Relaxed crystal structures

PrAu4Bi (F-43m), relaxed in r2SCAN:
{"group": "F-43m", "cell": {"a": 8.062}, "sites": [["Pr", "4a", 0, 0, 0], ["Bi", "4c", 0.25, 0.25, 0.25], ["Au", "16e", 0.6251, 0.6251, 0.6251]]}

LiPrPb6 (Fm-3m), relaxed in r2SCAN:
{"group": "Fm-3m", "cell": {"a": 9.765}, "sites": [["Pr", "4a", 0, 0, 0], ["Li", "4b", 0.5, 0.5, 0.5], ["Pb", "24d", 0, 0.25, 0.25]]}

KPrBi6 (Fm-3m), relaxed in r2SCAN:
{"group": "Fm-3m", "cell": {"a": 10.02}, "sites": [["Pr", "4a", 0, 0, 0], ["K", "4b", 0.5, 0.5, 0.5], ["Bi", "24d", 0, 0.25, 0.25]]}

Li2PrPb6 (F-43m), relaxed in r2SCAN:
{"group": "F-43m", "cell": {"a": 10.073}, "sites": [["Pr", "4a", 0, 0, 0], ["Li", "4b", 0.5, 0.5, 0.5], ["Li", "4c", 0.25, 0.25, 0.25], ["Pb", "24g", 0.9796, 0.25, 0.25]]}

Li2PrPb6 (I4/mmm), relaxed in r2SCAN:
{"group": "I4/mmm", "cell": {"a": 6.997, "c": 10.147}, "sites": [["Pr", "2a", 0, 0, 0], ["Li", "4e", 0, 0, 0.3711], ["Pb", "4c", 0, 0.5, 0], ["Pb", "8f", 0.25, 0.25, 0.25]]}

LiPrPb6 (P63/mmc), relaxed in r2SCAN:
{"group": "P6_3/mmc", "cell": {"a": 6.978, "c": 11.068}, "sites": [["Li", "2a", 0, 0, 0], ["Pr", "2c", "1/3", "2/3", 0.25], ["Pb", "6g", 0.5, 0, 0], ["Pb", "6h", 0.8414, 0.6828, 0.25]]}

NaPrPb6 (P63/mmc), relaxed in r2SCAN:
{"group": "P6_3/mmc", "cell": {"a": 6.991, "c": 11.222}, "sites": [["Na", "2a", 0, 0, 0], ["Pr", "2c", "1/3", "2/3", 0.25], ["Pb", "6g", 0.5, 0, 0], ["Pb", "6h", 0.8366, 0.6732, 0.25]]}
